Relaxed structures: Fm-3m BaF2(111) on Fm-3m NaF(100)

3 cells of BaF2(111) on 5 of NaF(100), with [10-1] along [001]; the film is strained by +4.4% and +0.5% in the plane and −1.9% along its normal. The learned potential PET-MAD placed the film on the substrate, for up to three pairs of terminations. DFT then relaxed up to 6 Å on each side of the interface, with the rest of the substrate held and the rest of the film rigid, and the same atoms of each slab alone.

The interface (18 Ba, 76 F and 40 Na atoms), relaxed in r2SCAN+rVV10:
134
Lattice="3.2144 3.2144 0 -9.6432 6.4288 0 0 0 50.4" pbc="T T F"
F -3.212 3.213 6.638
F 0.002 3.213 6.638
F -9.641 6.427 6.638
F -6.427 6.427 6.638
F -3.212 6.427 6.638
Na -1.607 1.605 6.674
Na -4.821 4.819 6.674
Na -1.607 4.819 6.674
Na -8.035 8.033 6.674
Na -4.821 8.033 6.674
Na -3.209 3.217 8.948
Na 0.006 3.217 8.948
Na -9.637 6.432 8.948
Na -6.423 6.432 8.948
Na -3.209 6.432 8.948
F -1.6 1.611 8.954
F -4.814 4.825 8.954
F -1.6 4.825 8.954
F -8.028 8.04 8.954
F -4.814 8.04 8.954
F 0 0 11.243
Na -1.607 1.607 11.243
Na 1.607 1.607 11.243
F -3.214 3.214 11.243
F 0 3.214 11.243
Na -4.822 4.822 11.243
Na -1.607 4.822 11.243
F -6.429 6.429 11.243
F -3.214 6.429 11.243
Na -4.822 8.036 11.243
Na 0 0 13.516
F -1.607 1.607 13.516
F 1.607 1.607 13.516
Na -3.214 3.214 13.516
Na 0 3.214 13.516
F -4.822 4.822 13.516
F -1.607 4.822 13.516
Na -6.429 6.429 13.516
Na -3.214 6.429 13.516
F -4.822 8.036 13.516
F 0 0 15.788
Na -1.607 1.607 15.788
Na 1.607 1.607 15.788
F -3.214 3.214 15.788
F 0 3.214 15.788
Na -4.822 4.822 15.788
Na -1.607 4.822 15.788
F -6.429 6.429 15.788
F -3.214 6.429 15.788
Na -4.822 8.036 15.788
Na 0.013 0.016 18.081
F -1.63 1.583 18.072
Na -3.24 3.185 18.078
Na -0.022 3.188 18.078
F -4.812 4.824 18.076
F -1.635 4.795 18.074
Na -3.211 6.437 18.081
Na -6.394 6.453 18.085
F -8.017 8.046 18.073
F -4.794 8.068 18.08
F 0.034 0.055 20.366
Na -1.681 1.537 20.369
F -3.287 3.127 20.358
F -0.063 3.14 20.355
Na -1.686 4.743 20.366
Na -4.788 4.824 20.375
F -6.319 6.493 20.372
F -3.209 6.458 20.363
Na -7.974 8.062 20.363
Na -4.752 8.141 20.384
Na -0.152 3.011 22.597
F -1.818 4.624 22.618
Na -3.188 6.502 22.595
F -7.874 8.117 22.588
Na 0.071 0.136 22.685
F -1.806 1.439 22.707
Na -3.396 2.999 22.694
F -4.741 4.814 22.681
Na -6.167 6.609 22.688
F -4.623 8.296 22.708
F 0.165 1.308 24.806
F -0.76 5.746 24.903
F -5.248 6.653 24.877
Ba 0.972 3.887 25.597
Ba -3.338 4.938 25.583
Ba -7.705 5.923 25.6
F -1.51 3.153 26.427
F -5.863 4.183 26.428
F -6.961 8.455 26.44
F 0.939 3.873 28.207
F -3.366 4.923 28.19
F -7.667 5.978 28.209
Ba -1.557 3.136 29.06
Ba -5.85 4.198 29.059
Ba -6.934 8.474 29.066
F 0.233 1.327 29.901
F -0.838 5.613 29.901
F -5.124 6.685 29.901
F -1.575 3.137 31.701
F -5.861 4.208 31.701
F -6.933 8.494 31.701
Ba 0.222 1.339 32.543
Ba -0.849 5.625 32.543
Ba -5.135 6.697 32.543
F 0.947 3.827 33.386
F -3.338 4.899 33.386
F -7.624 5.97 33.386
F 0.21 1.351 35.186
F -0.861 5.637 35.186
F -5.147 6.708 35.186
Ba 0.937 3.839 36.028
Ba -3.349 4.911 36.028
Ba -7.635 5.982 36.028
F -1.553 3.113 36.87
F -5.838 4.185 36.87
F -6.91 8.47 36.87
F 0.925 3.851 38.671
F -3.361 4.923 38.671
F -7.647 5.994 38.671
Ba -1.568 3.123 39.526
Ba -5.854 4.194 39.526
Ba -6.925 8.48 39.526
F 0.236 1.328 40.387
F -0.835 5.614 40.387
F -5.121 6.685 40.387
F -1.57 3.129 42.147
F -5.856 4.2 42.147
F -6.927 8.486 42.147
Ba 0.224 1.331 43
Ba -0.848 5.617 43
Ba -5.134 6.689 43
F 0.946 3.832 43.75
F -3.34 4.903 43.75
F -7.626 5.975 43.75

The strained slab of Fm-3m BaF2(111) alone (18 Ba and 36 F atoms), relaxed in r2SCAN+rVV10:
54
Lattice="3.2144 3.2144 0 -9.6432 6.4288 0 0 0 32" pbc="T T F"
F 0.218 1.341 6.538
F -0.85 5.627 6.535
F -5.139 6.698 6.54
Ba 0.934 3.839 7.285
Ba -3.353 4.907 7.286
Ba -7.638 5.981 7.287
F -1.553 3.114 8.139
F -5.838 4.182 8.141
F -6.91 8.468 8.14
F 0.929 3.849 9.897
F -3.358 4.921 9.9
F -7.645 5.991 9.898
Ba -1.561 3.124 10.761
Ba -5.847 4.195 10.761
Ba -6.918 8.482 10.761
F 0.239 1.325 11.616
F -0.832 5.611 11.616
F -5.118 6.682 11.616
F -1.569 3.134 13.416
F -5.855 4.206 13.416
F -6.926 8.492 13.416
Ba 0.229 1.337 14.258
Ba -0.843 5.622 14.258
Ba -5.129 6.694 14.258
F 0.954 3.825 15.1
F -3.332 4.896 15.1
F -7.618 5.968 15.1
F 0.217 1.348 16.901
F -0.855 5.634 16.901
F -5.141 6.706 16.901
Ba 0.943 3.837 17.743
Ba -3.343 4.908 17.743
Ba -7.629 5.98 17.743
F -1.546 3.111 18.585
F -5.832 4.182 18.585
F -6.904 8.468 18.585
F 0.931 3.848 20.386
F -3.355 4.92 20.386
F -7.641 5.991 20.386
Ba -1.561 3.12 21.24
Ba -5.847 4.191 21.24
Ba -6.919 8.477 21.24
F 0.243 1.326 22.102
F -0.829 5.612 22.102
F -5.115 6.683 22.102
F -1.564 3.126 23.862
F -5.85 4.198 23.862
F -6.921 8.484 23.862
Ba 0.23 1.329 24.715
Ba -0.842 5.615 24.715
Ba -5.127 6.686 24.715
F 0.952 3.829 25.465
F -3.334 4.901 25.465
F -7.619 5.972 25.465
